Relaxed structures from a DFT study of Cu on Ge's site at the 90° Shockley partial in Ge (Fd-3m)

They can include metastable forms and reference structures, such as a clean host or a free molecule. Learned potentials proposed many of the starting structures, and made any amorphous part.

The defect in the dipole's cell (CuGe575, charge -3, net moment 0.3 μB), relaxed in r2SCAN:
576
Lattice="19.6782 -19.7375 0.0104 21.9969 19.7375 -0.0297 0 0 16.0607" pbc="T T T"
Ge 20.504 -16.855 0.017
Ge 22.786 -16.017 0.013
Ge 15.735 -13.566 0.017
Ge 22.698 -13.558 0.01
Ge 18.052 -12.736 0.017
Ge 24.976 -12.69 0.006
Ge 11.01 -10.295 0.017
Ge 18.025 -10.268 0.013
Ge 24.955 -10.247 0.002
Ge 20.348 -9.448 0.009
Ge 20.385 -6.985 0.008
Ge 15.735 -6.157 0.003
Ge 22.711 -6.163 0
Ge 29.592 -6.184 0.005
Ge 8.611 -6.143 0.006
Ge 15.841 -3.688 0.001
Ge 22.836 -3.702 -0.001
Ge 29.6 -3.73 0.041
Ge 3.821 -2.877 0.016
Ge 18.217 -2.88 -0.001
Ge 18.532 -0.427 0.005
Ge 1.123 0.415 0.031
Ge 35.521 2.818 0.008
Ge 7.673 2.916 -0.008
Ge 21.159 2.869 -0.005
Ge 14.36 3.016 0.012
Ge 30.617 3.593 0.047
Ge 23.507 3.699 -0.006
Ge 37.823 3.705 0.001
Ge 16.663 3.764 -0.001
Ge 30.649 6.091 0.016
Ge 16.719 6.201 0.002
Ge 23.612 6.162 -0.006
Ge 32.998 6.937 -0.007
Ge 19.025 7.007 -0.005
Ge 25.953 6.976 -0.004
Ge 12.156 9.445 -0.013
Ge 25.98 9.446 -0.007
Ge 19.041 9.455 -0.002
Ge 14.45 10.26 0.022
Ge 21.345 10.283 -0.01
Ge 28.314 10.263 0.007
Ge 14.413 12.695 0.046
Ge 21.306 12.741 -0.013
Ge 28.287 12.741 -0.009
Ge 16.704 13.508 -0.016
Ge 23.611 13.567 -0.016
Ge 23.514 16.027 -0.017
Ge 18.879 16.833 -0.016
Ge 3.49 -0.414 0.079
Ge 7.949 0.45 0.067
Ge 31.921 -2.998 0.173
Ge 13.929 0.637 0.27
Ge 32.477 -0.651 0.691
Ge 11.607 0.646 1.298
Ge 34.787 -0.633 1.731
Ge 11.045 2.997 1.837
Ge 12.198 -6.082 1.945
Ge 12.237 -3.578 1.868
Ge 24.35 0.401 1.927
Ge 8.719 7.07 1.935
Ge 17.045 -16.856 2.026
Ge 19.338 -16.015 2.026
Ge 19.236 -13.556 2.021
Ge 26.127 -13.525 1.998
Ge 14.504 -12.794 2.024
Ge 21.539 -12.73 2.017
Ge 14.504 -10.297 2.013
Ge 21.509 -10.272 2.013
Ge 28.379 -10.245 1.979
Ge 16.843 -9.461 2.022
Ge 30.695 -9.494 2.002
Ge 9.838 -9.435 2.026
Ge 23.812 -9.436 2.012
Ge 30.676 -7.074 2.004
Ge 16.881 -6.981 2.022
Ge 23.843 -6.983 2.01
Ge 9.844 -6.927 2.01
Ge 19.227 -6.168 2.017
Ge 26.155 -6.168 1.997
Ge 5.028 -3.687 2.029
Ge 19.338 -3.7 2.018
Ge 26.245 -3.712 1.999
Ge 35.221 -3.022 2.017
Ge 21.69 -2.878 2.001
Ge 7.35 -2.827 2.039
Ge 14.681 -2.817 1.987
Ge 21.977 -0.421 1.985
Ge 28.802 -0.447 1.951
Ge 17.499 0.424 2.035
Ge 39.363 0.417 1.992
Ge 4.266 2.887 2.014
Ge 17.724 2.881 2.01
Ge 24.663 2.857 1.989
Ge 34.167 3.529 2.006
Ge 20.046 3.705 2.006
Ge 27.053 3.657 1.989
Ge 6.511 3.77 1.979
Ge 13.276 3.891 1.997
Ge 27.125 6.135 1.997
Ge 34.16 6.051 1.996
Ge 20.147 6.163 2.002
Ge 13.301 6.294 2.012
Ge 29.489 6.926 2.039
Ge 15.608 7.036 2.012
Ge 22.467 6.996 2
Ge 29.506 9.429 2.013
Ge 15.605 9.464 2.023
Ge 22.496 9.459 2
Ge 17.898 10.282 2.007
Ge 24.817 10.286 1.997
Ge 17.854 12.726 2.005
Ge 24.789 12.752 1.995
Ge 20.142 13.556 1.999
Ge 27.111 13.583 1.999
Ge 20.041 16.007 1.991
Ge 22.321 16.847 1.991
Ge 22.012 19.31 2.003
Ge 32.965 -6.281 2.105
Ge 28.557 -2.911 2.054
Ge 15.186 -0.389 2.079
Ge 4.667 0.436 2.084
Ge 31.707 2.758 2.116
Ge 32.957 -3.856 2.179
Ge 7.082 -0.356 2.192
Ge 31.096 0.35 2.423
Ge 11.749 -0.361 3.602
Ge 35.752 0.347 3.836
Ge 11.132 -2.766 3.907
Ge 38.167 -0.44 3.941
Ge 27.664 0.385 3.93
Ge 9.89 3.854 3.859
Ge 9.874 6.277 3.919
Ge 20.513 -16.85 4.033
Ge 22.792 -16.009 4.032
Ge 15.727 -13.585 4.025
Ge 22.693 -13.557 4.025
Ge 18.047 -12.75 4.027
Ge 24.98 -12.725 4.017
Ge 11.006 -10.305 4.028
Ge 18.025 -10.283 4.024
Ge 24.944 -10.28 4.016
Ge 20.347 -9.459 4.022
Ge 27.237 -9.461 3.998
Ge 13.335 -9.43 4.013
Ge 20.382 -6.996 4.02
Ge 27.237 -7.033 4.01
Ge 13.353 -6.925 3.985
Ge 29.549 -6.307 4.017
Ge 22.703 -6.166 4.018
Ge 8.679 -6.055 4.028
Ge 15.716 -6.13 4.028
Ge 29.569 -3.9 4.024
Ge 22.805 -3.708 4.01
Ge 15.793 -3.649 4.032
Ge 8.67 -3.534 4.017
Ge 3.792 -2.886 4.028
Ge 18.188 -2.865 4.027
Ge 25.127 -2.888 4.002
Ge 3.473 -0.421 4.034
Ge 25.352 -0.429 3.98
Ge 1.145 0.425 4.012
Ge 20.881 0.413 4.029
Ge 28.159 2.816 4.032
Ge 35.485 2.821 3.985
Ge 14.303 2.9 3.977
Ge 21.17 2.869 4.009
Ge 7.624 3.015 4.012
Ge 16.612 3.713 4.014
Ge 23.518 3.698 3.998
Ge 37.806 3.683 3.994
Ge 16.7 6.167 4.017
Ge 23.622 6.167 4.002
Ge 32.996 6.923 4.014
Ge 19.01 6.985 4.009
Ge 25.963 6.994 3.997
Ge 12.162 7.071 4.014
Ge 19.033 9.437 4.009
Ge 12.149 9.49 4.024
Ge 25.997 9.47 3.999
Ge 14.463 10.245 4.042
Ge 21.336 10.272 4.01
Ge 28.337 10.299 4.012
Ge 21.297 12.73 4.007
Ge 28.335 12.793 4
Ge 16.71 13.521 4.027
Ge 23.601 13.556 4.003
Ge 23.494 16.013 3.999
Ge 18.895 16.846 4.003
Ge 36.33 -3.773 4.051
Ge 18.508 -0.412 4.082
Ge 14.043 0.441 4.059
Ge 30.642 6.078 4.08
Ge 14.439 12.667 4.08
Ge 31.798 -3.008 4.199
Ge 30.604 3.574 4.153
Ge 8.051 0.625 4.296
Ge 31.228 -0.654 4.727
Ge 10.363 0.637 5.335
Ge 28.905 -0.641 5.745
Ge 39.343 0.408 5.947
Ge 10.925 2.977 5.865
Ge 17.016 -16.865 6.037
Ge 19.318 -16.029 6.039
Ge 19.225 -13.567 6.038
Ge 26.125 -13.509 6.039
Ge 14.551 -12.744 6.033
Ge 21.529 -12.741 6.035
Ge 14.528 -10.266 6.017
Ge 21.497 -10.283 6.033
Ge 28.385 -10.255 6.003
Ge 23.801 -9.454 6.025
Ge 30.685 -9.458 6.04
Ge 9.837 -9.442 6.037
Ge 16.861 -9.447 6.029
Ge 16.895 -6.977 6.024
Ge 23.824 -7.005 6.027
Ge 9.844 -6.936 6.031
Ge 19.237 -6.166 6.028
Ge 26.131 -6.201 6.023
Ge 12.194 -6.089 6.01
Ge 26.184 -3.762 6.017
Ge 5.011 -3.709 6.023
Ge 19.347 -3.704 6.021
Ge 12.223 -3.588 5.981
Ge 28.488 -3.025 5.99
Ge 21.694 -2.876 6.023
Ge 35.16 -2.926 6.036
Ge 7.314 -2.824 6.014
Ge 34.882 -0.457 5.96
Ge 21.993 -0.423 6.03
Ge 24.327 0.419 6.014
Ge 4.271 2.899 6.028
Ge 17.71 2.872 6.025
Ge 24.64 2.875 6.016
Ge 13.238 3.735 5.991
Ge 20.042 3.696 6.016
Ge 27.008 3.702 6.013
Ge 34.309 3.659 6.031
Ge 6.521 3.793 6.04
Ge 34.228 6.137 6.018
Ge 13.27 6.178 6.001
Ge 20.144 6.159 6.017
Ge 27.107 6.168 6.012
Ge 8.734 7.05 5.955
Ge 15.574 6.991 6.027
Ge 22.469 6.984 6.013
Ge 15.588 9.432 6.049
Ge 22.495 9.447 6.014
Ge 29.497 9.455 6.026
Ge 17.89 10.248 6.02
Ge 24.817 10.27 6.012
Ge 17.857 12.691 6.021
Ge 24.783 12.737 6.008
Ge 20.137 13.557 6.015
Ge 27.103 13.563 6.007
Ge 20.046 16.015 6.017
Ge 22.328 16.852 6.01
Ge 22.031 19.319 5.983
Ge 30.667 -7.035 6.062
Ge 32.969 -6.267 6.095
Ge 14.638 -2.818 6.068
Ge 6.803 -0.386 6.125
Ge 4.499 0.432 6.066
Ge 17.329 0.427 6.093
Ge 31.987 2.793 6.141
Ge 29.464 6.968 6.052
Ge 32.943 -3.845 6.165
Ge 14.902 -0.35 6.199
Ge 32.602 0.377 6.45
Ge 10.227 -0.391 7.613
Ge 27.952 0.367 7.845
Ge 10.85 -2.802 7.913
Ge 36.026 0.374 7.936
Ge 9.891 3.838 7.906
Ge 20.504 -16.855 8.048
Ge 22.785 -16.017 8.044
Ge 15.734 -13.568 8.047
Ge 22.697 -13.559 8.042
Ge 18.052 -12.737 8.047
Ge 24.976 -12.69 8.038
Ge 11.009 -10.295 8.047
Ge 18.025 -10.269 8.042
Ge 24.954 -10.247 8.036
Ge 13.346 -9.452 8.028
Ge 20.347 -9.449 8.041
Ge 27.255 -9.424 8.013
Ge 13.38 -6.964 8.002
Ge 20.385 -6.986 8.04
Ge 27.278 -6.982 8.035
Ge 15.736 -6.158 8.035
Ge 22.71 -6.162 8.04
Ge 8.611 -6.142 8.037
Ge 36.297 -3.795 8.029
Ge 8.525 -3.666 8.023
Ge 15.842 -3.688 8.035
Ge 22.819 -3.7 8.03
Ge 29.572 -3.718 8.048
Ge 3.821 -2.877 8.048
Ge 18.218 -2.88 8.036
Ge 25.154 -2.886 8.037
Ge 18.532 -0.427 8.038
Ge 25.535 -0.437 7.952
Ge 38.331 -0.436 7.991
Ge 20.867 0.415 8.02
Ge 28.208 2.827 7.971
Ge 35.52 2.815 8.041
Ge 7.673 2.916 8.022
Ge 21.16 2.868 8.028
Ge 14.361 3.015 8.043
Ge 23.507 3.699 8.029
Ge 37.821 3.703 8.031
Ge 16.663 3.764 8.031
Ge 30.65 6.09 8.043
Ge 16.72 6.201 8.035
Ge 23.612 6.162 8.026
Ge 9.866 6.259 7.962
Ge 32.998 6.937 8.023
Ge 12.167 7.028 8.001
Ge 19.026 7.006 8.027
Ge 25.953 6.976 8.03
Ge 12.155 9.445 8.015
Ge 25.98 9.446 8.025
Ge 19.041 9.455 8.032
Ge 21.345 10.282 8.022
Ge 28.314 10.262 8.038
Ge 21.306 12.74 8.022
Ge 28.287 12.741 8.022
Ge 16.7 13.507 8.019
Ge 23.611 13.566 8.017
Ge 23.514 16.027 8.017
Ge 18.873 16.833 8.022
Ge 29.584 -6.173 8.071
Ge 3.49 -0.414 8.11
Ge 1.123 0.415 8.063
Ge 7.95 0.45 8.097
Ge 30.622 3.591 8.073
Ge 14.448 10.261 8.055
Ge 14.408 12.695 8.106
Ge 31.9 -3.002 8.208
Ge 13.929 0.637 8.301
Ge 32.464 -0.653 8.727
Ge 11.607 0.647 9.329
Ge 34.775 -0.641 9.763
Ge 12.238 -3.578 9.9
Ge 28.807 -0.478 9.95
Ge 11.044 2.998 9.867
Ge 26.125 -13.53 10.029
Ge 21.538 -12.73 10.048
Ge 14.506 -10.296 10.043
Ge 21.511 -10.271 10.043
Ge 28.379 -10.253 10.015
Ge 30.691 -9.493 10.023
Ge 23.813 -9.433 10.046
Ge 23.862 -6.979 10.043
Ge 9.844 -6.927 10.04
Ge 12.198 -6.082 9.976
Ge 26.323 -3.695 10.022
Ge 21.703 -2.881 10.045
Ge 14.683 -2.816 10.021
Ge 21.986 -0.424 10.018
Ge 24.36 0.397 9.969
Ge 39.358 0.416 10.023
Ge 4.264 2.885 10.044
Ge 17.725 2.881 10.042
Ge 24.668 2.853 10.021
Ge 34.166 3.534 10.035
Ge 27.063 3.641 10.02
Ge 20.047 3.704 10.039
Ge 6.509 3.767 10.008
Ge 13.274 3.896 10.024
Ge 27.13 6.123 10.025
Ge 34.162 6.054 10.026
Ge 20.148 6.162 10.034
Ge 13.297 6.301 10.039
Ge 15.606 7.038 10.042
Ge 22.468 6.994 10.033
Ge 8.716 7.066 9.963
Ge 29.507 9.425 10.043
Ge 22.496 9.457 10.032
Ge 17.894 10.283 10.038
Ge 24.818 10.282 10.03
Ge 17.849 12.728 10.04
Ge 24.79 12.749 10.028
Ge 20.138 13.556 10.031
Ge 27.111 13.582 10.03
Ge 20.037 16.007 10.025
Ge 22.317 16.846 10.022
Ge 22.008 19.308 10.033
Ge 17.044 -16.856 10.056
Ge 19.337 -16.015 10.056
Ge 19.236 -13.557 10.051
Ge 14.505 -12.792 10.054
Ge 16.845 -9.46 10.053
Ge 9.838 -9.436 10.056
Ge 30.635 -7.082 10.09
Ge 16.884 -6.98 10.054
Ge 32.922 -6.27 10.142
Ge 19.23 -6.168 10.051
Ge 26.171 -6.153 10.054
Ge 5.028 -3.687 10.06
Ge 19.348 -3.7 10.054
Ge 35.161 -3.038 10.054
Ge 28.662 -2.935 10.133
Ge 7.35 -2.827 10.07
Ge 15.186 -0.387 10.112
Ge 4.667 0.434 10.115
Ge 17.5 0.423 10.068
Ge 31.713 2.756 10.141
Ge 29.491 6.921 10.07
Ge 15.6 9.466 10.058
Ge 7.082 -0.355 10.222
Ge 32.868 -3.845 10.27
Ge 31.079 0.359 10.454
Ge 11.748 -0.359 11.633
Ge 11.132 -2.765 11.938
Ge 35.743 0.348 11.863
Ge 9.888 3.854 11.889
Ge 9.872 6.277 11.949
Ge 24.97 -12.739 12.047
Ge 24.936 -10.3 12.045
Ge 27.22 -9.477 12.026
Ge 13.336 -9.429 12.043
Ge 27.282 -7.063 12.037
Ge 13.355 -6.924 12.016
Ge 22.715 -6.164 12.048
Cu 29.49 -3.915 12.008
Ge 22.85 -3.708 12.045
Ge 8.67 -3.535 12.048
Ge 25.188 -2.905 12.034
Ge 25.378 -0.444 12.011
Ge 38.159 -0.439 11.971
Ge 1.142 0.421 12.041
Ge 27.695 0.353 11.955
Ge 35.483 2.823 12.014
Ge 14.299 2.907 12.007
Ge 21.174 2.867 12.041
Ge 7.623 3.014 12.043
Ge 16.61 3.714 12.045
Ge 23.524 3.694 12.03
Ge 37.805 3.684 12.024
Ge 16.698 6.167 12.047
Ge 23.624 6.162 12.033
Ge 32.997 6.925 12.044
Ge 19.008 6.986 12.04
Ge 25.968 6.979 12.029
Ge 12.159 7.075 12.043
Ge 19.03 9.438 12.039
Ge 26 9.459 12.03
Ge 21.334 10.272 12.04
Ge 28.338 10.295 12.042
Ge 21.297 12.73 12.037
Ge 28.335 12.791 12.03
Ge 23.6 13.556 12.033
Ge 23.493 16.013 12.028
Ge 18.876 16.845 12.03
Ge 20.508 -16.855 12.063
Ge 22.786 -16.017 12.062
Ge 15.728 -13.583 12.055
Ge 22.686 -13.568 12.055
Ge 18.048 -12.749 12.057
Ge 11.007 -10.304 12.058
Ge 18.028 -10.281 12.054
Ge 20.35 -9.457 12.052
Ge 20.392 -6.994 12.051
Ge 29.528 -6.173 12.051
Ge 8.679 -6.056 12.058
Ge 15.718 -6.13 12.059
Ge 36.306 -3.771 12.077
Ge 15.798 -3.648 12.064
Ge 3.791 -2.886 12.058
Ge 18.196 -2.865 12.061
Ge 3.471 -0.422 12.064
Ge 18.513 -0.412 12.114
Ge 14.041 0.447 12.089
Ge 20.888 0.411 12.062
Ge 28.169 2.79 12.064
Ge 30.645 6.073 12.11
Ge 12.14 9.492 12.052
Ge 14.452 10.255 12.072
Ge 14.418 12.679 12.109
Ge 16.694 13.523 12.058
Ge 30.61 3.568 12.181
Ge 31.593 -3.027 12.269
Ge 8.051 0.625 12.327
Ge 31.241 -0.635 12.761
Ge 10.363 0.639 13.366
Ge 28.933 -0.672 13.784
Ge 10.924 2.98 13.896
Ge 14.531 -10.261 14.047
Ge 28.387 -10.261 14.025
Ge 30.64 -7.046 14.033
Ge 26.15 -6.199 14.025
Ge 12.193 -6.089 14.04
Ge 26.303 -3.762 14.036
Ge 12.223 -3.587 14.011
Ge 28.652 -3.085 13.971
Ge 21.715 -2.879 14.049
Ge 7.313 -2.824 14.045
Ge 34.877 -0.452 13.992
Ge 24.341 0.413 14.037
Ge 39.341 0.409 13.975
Ge 24.646 2.868 14.048
Ge 13.236 3.741 14.024
Ge 20.042 3.696 14.045
Ge 27.019 3.681 14.047
Ge 34.233 6.144 14.047
Ge 13.266 6.186 14.033
Ge 20.144 6.159 14.046
Ge 27.113 6.152 14.048
Ge 8.732 7.046 13.986
Ge 22.469 6.983 14.042
Ge 22.495 9.447 14.042
Ge 17.887 10.249 14.049
Ge 24.818 10.268 14.04
Ge 17.855 12.692 14.045
Ge 24.784 12.735 14.036
Ge 20.135 13.556 14.042
Ge 27.103 13.563 14.037
Ge 20.042 16.015 14.038
Ge 22.325 16.851 14.037
Ge 22.029 19.318 14.013
Ge 17.014 -16.864 14.067
Ge 19.317 -16.029 14.069
Ge 19.225 -13.567 14.069
Ge 26.123 -13.513 14.068
Ge 14.554 -12.739 14.064
Ge 21.529 -12.741 14.065
Ge 21.5 -10.282 14.063
Ge 23.804 -9.453 14.051
Ge 30.686 -9.459 14.077
Ge 9.837 -9.443 14.068
Ge 16.864 -9.444 14.059
Ge 16.899 -6.975 14.054
Ge 23.842 -7.002 14.055
Ge 9.844 -6.937 14.061
Ge 32.937 -6.255 14.12
Ge 19.242 -6.165 14.056
Ge 5.011 -3.709 14.052
Ge 19.362 -3.704 14.053
Ge 35.134 -2.923 14.06
Ge 14.637 -2.817 14.096
Ge 22.004 -0.425 14.061
Ge 4.499 0.43 14.096
Ge 17.329 0.427 14.122
Ge 4.27 2.897 14.058
Ge 17.709 2.873 14.054
Ge 34.313 3.669 14.06
Ge 6.52 3.791 14.071
Ge 15.572 6.993 14.056
Ge 29.466 6.963 14.082
Ge 15.583 9.434 14.072
Ge 29.497 9.451 14.057
Ge 32.903 -3.825 14.153
Ge 6.803 -0.386 14.155
Ge 14.901 -0.349 14.228
Ge 31.992 2.807 14.179
Ge 32.604 0.399 14.483
Ge 10.227 -0.391 15.643
Ge 10.849 -2.802 15.943
Ge 27.961 0.346 15.862
Ge 9.891 3.839 15.939
Ge 27.256 -9.426 16.034
Ge 13.38 -6.964 16.032
Ge 27.281 -6.984 16.046
Ge 36.304 -3.794 16.038
Ge 25.181 -2.891 16.024
Ge 25.542 -0.44 15.983
Ge 38.336 -0.436 16.021
Ge 20.867 0.415 16.044
Ge 36.033 0.378 15.96
Ge 28.208 2.814 16.024
Ge 9.866 6.26 15.993
Ge 12.168 7.028 16.042
Ge 13.346 -9.452 16.058
Ge 8.525 -3.666 16.053
